Relaxed surfaces of Cu2GeSe2S (Cc)

Miller indices refer to the conventional cell with roughly a = 6.7 Å, b = 11.7 Å, c = 6.7 Å, beta = 109.0°. A slab's termination, or an adsorbate's site, needn't be the most stable one. Unless it was free, the lattice is the bulk crystal's, which may come from another functional.

A (001) slab (8 Cu, 4 Ge, 4 S and 8 Se atoms), relaxed in r2SCAN with the first 12 atoms held:
24
Lattice="6.6662 0 0 -3.3331 5.7939 0 0 0 24.551" pbc="T T F"
Cu 1.233 2.902 10.238
Cu -2.364 4.714 10.369
Ge 4.465 1.047 10.455
Se 0.054 0.995 11.139
S 3.32 2.841 11.146
Se -0.048 4.783 11.144
Cu 3.481 2.892 13.405
Cu -0.116 1.08 13.536
Ge 0.047 4.747 13.623
Se 2.2 1.01 14.312
S -1.098 2.953 14.313
Se 2.302 4.799 14.307
Ge 2.112 4.794 6.773
Cu 2.035 1.134 7.813
Cu -1.074 2.988 7.8
Se -2.375 4.89 7.943
Se 4.372 0.998 8.026
S 1.091 3.08 7.98
Cu -1.004 2.896 16.636
Ge 2.252 0.965 16.823
Cu 2.218 4.734 16.762
S 1.158 2.822 17.371
Se 4.513 0.973 17.514
Se -2.184 4.789 17.541

A (110) slab (16 Cu, 8 Ge, 8 S and 16 Se atoms), relaxed in r2SCAN with the first 18 atoms held:
48
Lattice="6.6968 0 0 2.1603 13.1927 0 0 0 25.2185" pbc="T T F"
Cu 1.217 2.973 10.887
Cu 2.297 9.569 10.887
Se 6.679 0.904 11.075
Se 7.76 7.501 11.075
Cu 4.356 1.273 11.577
Cu 5.437 7.87 11.577
Se 4.411 5.752 12.027
Se 5.491 12.348 12.027
Cu 2.088 5.973 12.609
Cu 3.168 12.569 12.609
S 1.035 4.003 12.909
S 2.115 10.6 12.909
Cu 5.646 4.471 13.662
Cu 6.726 11.067 13.662
Se 4.373 2.38 13.755
Se 5.454 8.976 13.755
Ge 2.059 2.838 14.522
Ge 3.139 9.435 14.522
S 5.623 0.686 7.283
S 6.75 7.609 7.319
Cu 6.182 2.619 7.928
Se 3.339 5.97 8.169
Se 4.413 12.516 8.225
Cu 3.819 1.165 8.541
Cu 4.899 7.763 8.534
Ge 7.761 6.599 8.889
Ge 2.124 12.905 9.025
Se 7.756 10.733 9.135
Se 6.666 4.321 9.302
Ge 4.323 4.65 9.954
Ge 5.5 11.182 9.962
S 3.296 2.642 10.091
S 4.386 9.234 10.101
Se 1.984 7.299 14.619
Se 0.989 0.632 14.673
Ge 5.394 0.962 15.555
S 5.473 5.628 15.637
Ge 6.44 7.697 15.642
S 6.582 12.139 15.69
Cu 3.312 5.802 15.768
Cu 4.41 12.24 15.806
Se 2.008 4.039 16.617
Se 3.288 10.38 16.652
Cu 7.634 10.491 16.701
Cu 6.248 3.946 16.806
Cu 3.832 2.976 17.374
Se 5.729 1.862 17.742
Se 6.522 8.682 17.665

A (13-1) slab (16 Cu, 8 Ge, 8 S and 16 Se atoms), relaxed in r2SCAN with the first 24 atoms held:
48
Lattice="7.7686 0 0 1.9817 10.0033 0 0 0 24.5872" pbc="T T F"
Cu 1.918 0.6 10.219
Ge 5.967 0.552 10.293
Ge 7.923 3.98 10.426
Cu 3.874 4.067 10.405
Cu 1.99 7.095 10.476
Cu 5.875 7.101 10.485
S 7.823 6.106 11.116
Se 5.872 9.47 11.109
Se 2.016 2.774 11.22
Se 5.846 2.853 11.182
S 3.939 6.171 11.207
Se 2.043 9.408 11.171
Ge 4.038 6.124 13.442
Cu 7.758 6.171 13.367
Cu 1.964 2.669 13.633
Cu 5.848 2.663 13.625
Cu 1.945 9.638 13.554
Ge 5.994 9.552 13.574
S 3.912 1.675 14.265
Se 1.962 5.038 14.258
Se 5.901 4.977 14.32
Se 3.917 8.424 14.331
S 7.796 1.74 14.356
Se 7.856 8.346 14.368
Ge 2.014 5.022 6.748
Ge 3.968 8.384 6.762
Cu 5.762 5.058 7.828
Cu 7.892 8.37 7.843
S 1.944 0.429 7.947
Cu 3.834 1.528 7.862
Cu 7.842 1.545 7.88
S 5.84 0.584 8.042
Se 3.809 3.862 7.986
Se 7.792 3.907 8
Se 2.102 7.176 8.056
Se 5.826 7.341 8.052
Ge 7.84 1.641 16.631
Cu 3.919 1.729 16.579
Ge 2.075 5.134 16.75
Cu 5.76 5.271 16.725
Cu 7.807 8.324 16.821
Cu 3.974 8.257 16.88
Se 7.805 3.999 17.44
S 1.999 7.257 17.4
S 5.917 7.342 17.363
Se 2.002 0.586 17.496
Se 5.885 0.661 17.532
Se 3.948 3.939 17.528

A (010) slab (8 Cu, 4 Ge, 4 S and 8 Se atoms), relaxed in r2SCAN:
24
Lattice="6.6662 0 0 -2.1702 6.3354 0 0 0 23.7371" pbc="T T F"
Se 3.314 0.048 6.871
Se -1.093 3.211 6.907
Ge 3.619 2.207 7.637
Cu -0.823 5.409 7.687
Cu 0.077 2.364 8.858
S 2.164 3.295 8.881
Cu 2.277 5.592 8.871
S 6.581 0.098 9.065
Cu 3.175 2.44 10.721
Se 5.482 3.288 10.823
Se 3.339 0.048 10.909
Ge -1.107 5.766 10.863
Se 2.254 3.216 12.828
Se 6.567 0.12 12.914
Ge -0.022 2.598 12.874
Cu 2.09 5.608 13.016
S 5.495 3.266 14.672
S 3.249 0.127 14.857
Cu 3.362 2.424 14.866
Cu -1.008 5.532 14.879
Cu 0.262 2.242 16.05
Ge 2.534 5.375 16.1
Se -0.008 0.043 16.83
Se 2.229 3.215 16.866
